Relaxed structures from a DFT study of interstitial F at the metastable form of the coincidence interface of Al-terminated θ-CuAl2(001) with N-terminated WC-type TaN(0001)

They can include metastable forms and reference structures, such as a clean host or a free molecule. Learned potentials proposed many of the starting structures, and made any amorphous part.

A slab (Al70Cu35N60Ta45), relaxed in r2SCAN with the first 48 atoms held:
210
Lattice="6.0007 6.0007 0 -12.0015 6.0007 0 0 0 35.68" pbc="T T F"
Ta 0.406 1.334 13.439
Ta 2.379 3.336 13.401
Ta -6.038 5.78 13.444
Ta -8.828 6.54 13.379
Ta -4.007 7.711 13.428
Ta -4.772 10.523 13.443
Ta -2.414 2.139 13.466
Ta -5.202 2.934 13.484
Ta -0.398 4.147 13.478
Ta -3.206 4.921 13.535
Ta 4.409 5.306 13.467
Ta 1.585 6.112 13.48
Ta -1.187 6.921 13.515
Ta -6.847 8.548 13.485
Ta -2.041 9.744 13.464
N 0.813 2.938 14.83
N -1.954 3.702 14.824
N -4.922 4.561 14.791
N -7.68 5.395 14.809
N 0.007 5.747 14.82
N -10.389 6.131 14.807
N -2.795 6.582 14.825
N -5.625 7.399 14.766
N 2.019 7.687 14.844
N -8.499 8.133 14.788
N -3.623 9.255 14.849
N -1.195 0.928 14.883
N 2.797 4.888 14.87
N -6.329 10.164 14.871
N -0.79 8.56 15.039
Al -6.528 4.344 15.823
Al -5.279 8.895 15.844
Al -0.747 2.615 15.869
Al 3.145 6.457 15.865
Al -8.827 6.557 15.943
Al -2.45 8.074 15.897
Al -5.905 11.74 15.856
Al 2.391 3.307 15.981
Cu -4.434 6.116 15.994
Al 0.831 8.003 16.276
Cu -2.296 4.646 16.617
Al 0.194 5.395 16.667
Al -6.345 6.666 17.546
Al -4.558 4.31 17.619
Cu -1.106 0.701 17.705
Cu -2.805 2.608 17.842
Cu -3.472 9.281 17.811
Cu -8.476 8.254 17.87
N -1.285 1.008 6.515
N 0.717 3.008 6.51
N -2.081 3.805 6.535
N -4.876 4.602 6.535
N 2.718 5.01 6.513
N -7.678 5.402 6.508
N -0.08 5.806 6.534
N -10.484 6.207 6.499
N -2.877 6.602 6.536
N -5.68 7.404 6.512
N 1.92 7.806 6.534
N -8.482 8.209 6.498
N -0.876 8.601 6.533
N -3.679 9.404 6.512
N -6.485 10.209 6.506
Ta 0.368 1.355 7.565
Ta -2.43 2.154 7.592
Ta -5.227 2.951 7.6
Ta 2.369 3.357 7.561
Ta -0.429 4.154 7.589
Ta -3.226 4.951 7.605
Ta 4.369 5.357 7.573
Ta -6.029 5.753 7.578
Ta 1.572 6.155 7.591
Ta -8.831 6.555 7.553
Ta -1.226 6.951 7.602
Ta -4.029 7.754 7.579
Ta -6.83 8.556 7.566
Ta -2.028 9.753 7.578
Ta -4.831 10.555 7.564
N -1.213 0.933 9.141
N 0.786 2.935 9.135
N 2.791 4.938 9.14
N -7.603 5.324 9.136
N -10.412 6.129 9.124
N -5.606 7.33 9.14
N -8.407 8.135 9.125
N -3.603 9.326 9.14
N -6.409 10.132 9.134
N -2.01 3.733 9.162
N -4.803 4.528 9.163
N -0.008 5.734 9.162
N -2.801 6.525 9.165
N 1.991 7.733 9.161
N -0.803 8.526 9.162
Ta 0.388 1.331 10.542
Ta 2.391 3.334 10.535
Ta -8.81 6.53 10.525
Ta -6.809 8.534 10.547
Ta -4.809 10.529 10.542
Ta -2.409 2.132 10.571
Ta -5.208 2.931 10.581
Ta -0.411 4.133 10.568
Ta -3.208 4.929 10.588
Ta 4.394 5.333 10.554
Ta -6.007 5.731 10.555
Ta 1.593 6.134 10.57
Ta -1.205 6.93 10.585
Ta -4.006 7.725 10.554
Ta -2.004 9.727 10.557
N -1.21 0.93 11.994
N 0.785 2.931 11.978
N -2.016 3.737 12.025
N -4.814 4.538 12.026
N 2.799 4.939 11.992
N -7.615 5.332 11.98
N -0.01 5.74 12.019
N -10.423 6.134 11.968
N -2.799 6.519 12.026
N -5.626 7.348 11.982
N 1.987 7.739 12.019
N -8.414 8.142 11.964
N -0.809 8.538 12.023
N -3.607 9.33 11.986
N -6.409 10.135 11.997
Cu 1.276 1.326 17.716
Cu 2.136 6.445 18.11
Cu -0.43 3.432 18.172
Cu -6.98 3.918 18.224
Cu -3.805 6.72 18.235
Cu -6.1 9.147 18.194
Al -8.841 5.576 18.499
Al 3.836 4.656 18.89
Al -2.365 4.779 19.227
Al -1.705 7.686 19.206
Al -5.552 11.502 19.346
Al 0.262 5.682 19.544
Al 1.684 3.017 19.589
Al -1.584 1.533 19.809
Al -4.384 2.583 19.771
Al -5.585 5.46 19.813
Al -7.323 7.481 19.89
Al -4.399 8.598 19.91
Cu -9.612 6.686 20.534
Cu -6.536 3.365 20.689
Cu -0.581 3.605 20.652
Cu -3.515 6.429 20.727
Cu 2.381 6.376 20.654
Cu -6.52 9.595 20.694
Al -7.629 5.455 21.74
Al 0.384 1.536 21.786
Al 4.412 5.524 21.801
Al -4.447 10.496 21.845
Al -1.52 5.548 21.937
Al -2.561 8.495 21.923
Al -2.669 2.535 22.025
Al -4.513 4.394 22.026
Al 1.427 4.485 21.997
Al -5.649 7.373 22.001
Al 0.393 7.403 22
Al -8.66 8.631 21.982
Cu -6.594 3.477 23.137
Cu -0.611 3.502 23.105
Cu -9.605 6.52 23.105
Cu -3.544 6.481 23.138
Cu 2.433 6.482 23.216
Cu -6.556 9.519 23.176
Al -5.831 11.76 23.82
Al -8.599 4.453 24.104
Al -7.552 7.429 24.181
Al -4.493 8.519 24.165
Al 1.355 2.535 24.31
Al -4.628 2.564 24.305
Al 3.372 4.399 24.286
Al -2.597 4.496 24.295
Al 0.387 5.427 24.265
Al -5.646 5.543 24.317
Al -1.632 1.654 24.355
Al -1.517 7.41 24.397
Cu -6.761 3.535 25.607
Cu -3.648 6.552 25.56
Al -9.891 6.191 25.665
Al -6.207 9.907 25.745
Cu -0.61 3.502 25.796
Al 2.428 6.506 25.836
Cu -0.312 0.377 26.121
Cu -3.035 2.95 26.146
Cu -5.912 7.478 26.226
Cu 1.767 4.129 26.311
Al -8.425 8.44 26.483
Al -3.388 9.447 26.497
Al -7.522 5.634 26.622
Cu 0.009 5.851 26.647
Al -4.881 4.723 26.852
Cu -1.776 7.625 26.912
Cu 0.781 8.12 26.954
Al -2.27 5.092 27.147
Cu 3.987 4.991 27.267
Al 1.006 1.963 27.409
Al -1.668 1.621 27.769
Al -4.027 7.236 27.976
Al -5.008 11.129 28.053
Al -6.808 3.419 28.375
Al -6.495 8.847 28.394
Al -0.066 4.088 28.527
Al 1.899 6.159 28.485
Al -3.729 2.944 28.747
Al -8.838 6.802 28.71
Al 2.685 3.506 28.86
Al -6.218 6.018 29.034
Al -0.97 6.624 29.072
Al -3.426 5.331 29.688

A slab (Al70Cu35FN60Ta45), relaxed in r2SCAN with the first 48 atoms held:
211
Lattice="6.0007 6.0007 0 -12.0015 6.0007 0 0 0 35.68" pbc="T T F"
Ta 0.406 1.334 13.439
Ta 2.379 3.336 13.401
Ta -6.038 5.78 13.444
Ta -8.828 6.54 13.379
Ta -4.007 7.711 13.428
Ta -4.772 10.523 13.443
Ta -2.414 2.139 13.466
Ta -5.202 2.934 13.484
Ta -0.398 4.147 13.478
Ta -3.206 4.921 13.535
Ta 4.409 5.306 13.467
Ta 1.585 6.112 13.48
Ta -1.187 6.921 13.515
Ta -6.847 8.548 13.485
Ta -2.041 9.744 13.464
N 0.813 2.938 14.83
N -1.954 3.702 14.824
N -4.922 4.561 14.791
N -7.68 5.395 14.809
N 0.007 5.747 14.82
N -10.389 6.131 14.807
N -2.795 6.582 14.825
N -5.625 7.399 14.766
N 2.019 7.687 14.844
N -8.499 8.133 14.788
N -3.623 9.255 14.849
N -1.195 0.928 14.883
N 2.797 4.888 14.87
N -6.329 10.164 14.871
N -0.79 8.56 15.039
Al -6.528 4.344 15.823
Al -5.279 8.895 15.844
Al -0.747 2.615 15.869
Al 3.145 6.457 15.865
Al -8.827 6.557 15.943
Al -2.45 8.074 15.897
Al -5.905 11.74 15.856
Al 2.391 3.307 15.981
Cu -4.434 6.116 15.994
Al 0.831 8.003 16.276
Cu -2.296 4.646 16.617
Al 0.194 5.395 16.667
Al -6.345 6.666 17.546
Al -4.558 4.31 17.619
Cu -1.106 0.701 17.705
Cu -2.805 2.608 17.842
Cu -3.472 9.281 17.811
Cu -8.476 8.254 17.87
F -8.828 6.548 3.672
Ta -8.855 6.577 5.54
N -10.517 6.194 6.348
N -8.469 8.238 6.348
N -7.67 5.392 6.42
N 0.772 2.951 6.524
N -2.908 6.63 6.549
N -5.739 7.4 6.495
N -3.677 9.461 6.495
N -1.24 1.002 6.565
N -2.079 3.802 6.56
N -4.898 4.665 6.574
N 2.722 4.963 6.564
N -0.079 5.801 6.559
N 1.904 7.82 6.571
N -0.941 8.621 6.573
N -6.405 10.128 6.576
Ta -4.091 7.814 7.478
Ta 0.4 1.314 7.618
Ta -2.424 2.139 7.614
Ta -5.249 2.972 7.616
Ta 2.409 3.322 7.613
Ta -0.4 4.122 7.592
Ta -3.224 4.952 7.62
Ta 4.378 5.347 7.615
Ta -6.1 5.756 7.619
Ta 1.584 6.147 7.613
Ta -1.229 6.947 7.617
Ta -6.938 8.548 7.596
Ta -2.032 9.822 7.62
Ta -4.824 10.663 7.594
N 0.779 2.942 9.133
N -5.617 7.331 9.111
N -3.604 9.337 9.111
N -1.228 0.941 9.165
N -2.009 3.73 9.17
N -4.791 4.518 9.176
N 2.783 4.953 9.163
N -7.541 5.261 9.175
N -0.005 5.733 9.169
N -10.512 6.134 9.152
N -2.782 6.506 9.173
N 1.994 7.73 9.176
N -8.413 8.234 9.152
N -0.793 8.514 9.174
N -6.426 10.148 9.156
Ta -8.814 6.534 10.419
Ta 2.391 3.34 10.547
Ta -4.004 7.724 10.536
Ta -6.816 8.541 10.549
Ta -4.816 10.535 10.544
Ta 0.381 1.331 10.554
Ta -2.411 2.134 10.583
Ta -5.203 2.926 10.592
Ta -0.413 4.135 10.575
Ta -3.204 4.927 10.595
Ta 4.388 5.338 10.578
Ta -6.002 5.725 10.56
Ta 1.591 6.135 10.582
Ta -1.204 6.926 10.591
Ta -1.997 9.721 10.563
N -1.213 0.933 12.005
N 0.782 2.934 11.989
N -2.016 3.741 12.031
N -4.813 4.537 12.033
N 2.796 4.941 12.003
N -7.617 5.335 11.969
N -0.013 5.74 12.025
N -10.415 6.137 11.955
N -2.802 6.522 12.024
N -5.621 7.349 11.981
N 1.986 7.739 12.027
N -8.418 8.134 11.95
N -0.809 8.537 12.03
N -3.608 9.325 11.985
N -6.41 10.136 12.003
Cu 1.271 1.341 17.721
Cu 2.111 6.447 18.09
Cu -0.432 3.442 18.181
Cu -6.976 3.912 18.22
Cu -3.821 6.728 18.235
Cu -6.105 9.142 18.188
Al -8.836 5.575 18.511
Al 3.82 4.665 18.899
Al -2.374 4.768 19.241
Al -1.72 7.692 19.209
Al -5.537 11.481 19.314
Al 1.674 2.989 19.613
Al 0.251 5.697 19.553
Al -4.452 2.562 19.73
Al -1.52 1.545 19.813
Al -5.616 5.471 19.813
Al -7.353 7.47 19.893
Al -4.383 8.655 19.916
Cu 2.406 6.388 20.608
Cu -9.63 6.654 20.571
Cu -6.584 3.388 20.684
Cu -0.571 3.614 20.678
Cu -3.519 6.444 20.701
Cu -6.532 9.6 20.665
Al 4.495 5.576 21.81
Al 0.403 1.525 21.907
Al -7.651 5.466 21.87
Al -1.528 5.564 21.949
Al -2.609 8.514 21.95
Al -8.69 8.625 21.94
Al -4.499 10.519 21.92
Al -2.677 2.567 21.966
Al -4.541 4.384 22.007
Al 1.395 4.517 21.985
Al -5.643 7.388 21.953
Al 0.372 7.428 21.974
Cu -6.659 3.467 23.125
Cu -0.593 3.526 23.115
Cu -9.6 6.507 23.131
Cu -3.566 6.472 23.109
Cu 2.389 6.5 23.14
Cu -6.57 9.543 23.132
Al 3.324 4.41 23.989
Al -7.506 7.415 24.067
Al -4.598 8.505 24.148
Al -5.716 11.674 24.124
Al -1.625 1.568 24.167
Al -5.663 5.49 24.208
Al -2.68 4.412 24.268
Al 1.449 2.436 24.426
Al -4.627 2.479 24.36
Al -8.753 4.477 24.385
Al 0.376 5.456 24.39
Al -1.574 7.4 24.365
Cu -6.699 3.386 25.568
Cu -0.587 3.412 25.59
Cu -3.661 6.597 25.565
Al 2.63 6.349 25.863
Al -6.654 9.769 25.889
Cu -6.007 7.18 26.138
Cu -0.768 0.839 26.319
Cu 2.874 3.926 26.28
Cu 0.238 7.166 26.273
Cu -2.877 2.797 26.373
Al -4.736 4.563 26.514
Al -10.461 5.745 26.539
Al -1.753 5.363 26.605
Al -8.439 7.648 26.556
Al -4.082 9.013 26.672
Al -7.667 5.157 26.827
Cu 1.169 2.306 26.984
Cu 0.804 4.911 27.159
Cu -2.011 7.792 27.23
Al -0.873 3.266 28.182
Al 4.035 5.367 28.164
Al -3.94 6.604 28.167
Al -0.058 8.886 28.247
Al 1.977 7.12 28.414
Al -6.493 8.022 28.513
Al 0.222 0.869 28.79
Al 2.807 3.077 28.755
Al -3.487 3.873 28.757
Al -0.581 6.22 28.82
Al -5.123 10.324 28.89
Al -8.962 6.349 28.98
Al -2.537 9.63 28.976
Al -6.189 5.368 29.147

A slab (Al70Cu35N60Ta45), relaxed in r2SCAN with the first 48 atoms held:
210
Lattice="6.0007 6.0007 0 -12.0015 6.0007 0 0 0 35.68" pbc="T T F"
Ta 0.406 1.334 13.439
Ta 2.379 3.336 13.401
Ta -6.038 5.78 13.444
Ta -8.828 6.54 13.379
Ta -4.007 7.711 13.428
Ta -4.772 10.523 13.443
Ta -2.414 2.139 13.466
Ta -5.202 2.934 13.484
Ta -0.398 4.147 13.478
Ta -3.206 4.921 13.535
Ta 4.409 5.306 13.467
Ta 1.585 6.112 13.48
Ta -1.187 6.921 13.515
Ta -6.847 8.548 13.485
Ta -2.041 9.744 13.464
N 0.813 2.938 14.83
N -1.954 3.702 14.824
N -4.922 4.561 14.791
N -7.68 5.395 14.809
N 0.007 5.747 14.82
N -10.389 6.131 14.807
N -2.795 6.582 14.825
N -5.625 7.399 14.766
N 2.019 7.687 14.844
N -8.499 8.133 14.788
N -3.623 9.255 14.849
N -1.195 0.928 14.883
N 2.797 4.888 14.87
N -6.329 10.164 14.871
N -0.79 8.56 15.039
Al -6.528 4.344 15.823
Al -5.279 8.895 15.844
Al -0.747 2.615 15.869
Al 3.145 6.457 15.865
Al -8.827 6.557 15.943
Al -2.45 8.074 15.897
Al -5.905 11.74 15.856
Al 2.391 3.307 15.981
Cu -4.434 6.116 15.994
Al 0.831 8.003 16.276
Cu -2.296 4.646 16.617
Al 0.194 5.395 16.667
Al -6.345 6.666 17.546
Al -4.558 4.31 17.619
Cu -1.106 0.701 17.705
Cu -2.805 2.608 17.842
Cu -3.472 9.281 17.811
Cu -8.476 8.254 17.87
Ta -8.861 6.585 5.586
N -10.508 6.189 6.314
N -8.464 8.232 6.312
N -7.681 5.405 6.4
N 0.798 2.927 6.524
N -2.911 6.635 6.548
N -5.761 7.387 6.499
N -3.662 9.485 6.499
N -6.437 10.161 6.548
N -1.234 0.997 6.554
N -2.071 3.814 6.559
N -4.906 4.654 6.569
N 2.729 4.958 6.552
N -0.089 5.795 6.558
N 1.906 7.82 6.567
N -0.928 8.63 6.567
Ta -4.098 7.822 7.506
Ta 0.393 1.314 7.625
Ta -2.415 2.144 7.608
Ta -5.242 2.966 7.624
Ta 2.409 3.33 7.621
Ta -0.386 4.11 7.604
Ta -3.23 4.957 7.61
Ta 4.373 5.353 7.608
Ta -6.087 5.758 7.626
Ta 1.581 6.139 7.606
Ta -1.233 6.954 7.607
Ta -6.904 8.569 7.612
Ta -2.034 9.809 7.626
Ta -4.845 10.629 7.611
N 0.779 2.943 9.138
N -10.51 6.131 9.144
N -5.61 7.333 9.122
N -8.409 8.233 9.144
N -3.605 9.331 9.122
N -1.226 0.945 9.164
N -2.006 3.731 9.169
N -4.789 4.52 9.175
N 2.779 4.952 9.162
N -7.543 5.263 9.166
N -0.005 5.731 9.168
N -2.785 6.51 9.169
N 1.994 7.731 9.172
N -0.795 8.513 9.173
N -6.415 10.138 9.154
Ta -8.814 6.534 10.417
Ta 2.392 3.339 10.546
Ta -4.002 7.722 10.542
Ta -4.814 10.535 10.546
Ta 0.383 1.33 10.553
Ta -2.411 2.135 10.581
Ta -5.202 2.926 10.592
Ta -0.413 4.136 10.577
Ta -3.203 4.927 10.593
Ta 4.387 5.34 10.575
Ta -6.002 5.725 10.56
Ta 1.59 6.136 10.58
Ta -1.203 6.926 10.589
Ta -6.815 8.54 10.551
Ta -1.997 9.722 10.563
N -1.213 0.933 12.003
N 0.783 2.933 11.989
N -2.016 3.74 12.031
N -4.813 4.537 12.032
N 2.796 4.941 12.002
N -7.618 5.336 11.97
N -0.013 5.741 12.024
N -10.414 6.137 11.955
N -2.8 6.52 12.025
N -5.622 7.348 11.983
N 1.987 7.739 12.026
N -8.418 8.133 11.95
N -0.809 8.537 12.03
N -3.607 9.327 11.987
N -6.411 10.136 12.003
Cu 1.277 1.338 17.736
Cu 2.104 6.454 18.078
Cu -0.453 3.458 18.158
Cu -6.968 3.879 18.226
Cu -6.095 9.127 18.196
Cu -3.837 6.739 18.253
Al -8.807 5.568 18.485
Al 3.848 4.681 18.87
Al -2.4 4.799 19.235
Al -1.742 7.69 19.268
Al -5.519 11.461 19.276
Al 1.665 3.087 19.542
Al 0.227 5.725 19.532
Al -4.471 2.593 19.733
Al -1.544 1.534 19.801
Al -5.598 5.459 19.822
Al -7.306 7.473 19.9
Al -4.386 8.647 19.938
Cu -9.631 6.734 20.461
Cu -0.605 3.635 20.617
Cu 2.387 6.402 20.571
Cu -6.601 3.4 20.718
Cu -6.534 9.615 20.677
Cu -3.543 6.453 20.754
Al 0.374 1.52 21.791
Al -7.627 5.462 21.824
Al 4.466 5.577 21.824
Al -2.705 2.576 21.943
Al 1.378 4.547 21.943
Al -1.541 5.601 21.95
Al -8.692 8.698 21.904
Al -4.51 10.526 21.889
Al -5.617 7.408 22.028
Al 0.367 7.444 21.979
Al -2.613 8.522 22.011
Al -4.564 4.418 22.063
Cu -0.623 3.529 23.011
Cu -9.591 6.53 22.97
Cu 2.408 6.518 23.074
Cu -6.628 3.473 23.178
Cu -3.568 6.49 23.207
Cu -6.585 9.548 23.158
Al -7.539 7.382 24.002
Al 1.424 2.5 24.125
Al 3.307 4.474 24.097
Al -5.642 11.695 24.072
Al -1.611 1.541 24.177
Al -2.676 4.377 24.225
Al -8.726 4.519 24.284
Al 0.44 5.511 24.337
Al -4.589 8.564 24.31
Al -4.606 2.421 24.395
Al -5.637 5.486 24.377
Al -1.627 7.466 24.46
Cu -0.536 3.501 25.43
Cu -6.608 3.438 25.624
Cu -3.781 6.618 25.717
Al -6.679 9.813 25.834
Al 2.589 6.361 26.002
Cu 1.868 4.009 26.1
Cu 5.113 6.292 26.193
Cu -6.279 7.333 26.172
Cu -2.667 2.726 26.275
Cu 0.19 7.118 26.327
Al -8.693 7.937 26.326
Cu 0.929 1.827 26.528
Al -10.405 5.41 26.549
Al -1.725 5.392 26.517
Al -7.694 5.328 26.64
Al -4.454 4.406 26.653
Cu -2.064 7.895 27.128
Al -4.443 8.639 27.161
Al -0.158 3.647 27.927
Al -6.264 3.276 28.202
Al 4.066 5.198 28.182
Cu 1.59 5.395 28.228
Al 1.939 7.775 28.316
Al -3.398 6.327 28.525
Al -6.997 8.558 28.453
Al 0.078 0.965 28.625
Al 2.335 3.079 28.586
Al -6.035 6.095 28.604
Al -2.599 3.824 28.766
Al -0.594 6.412 28.779
Al -9.029 6.513 28.786
Al -2.676 9.833 28.869
Al -5.185 10.488 29.076
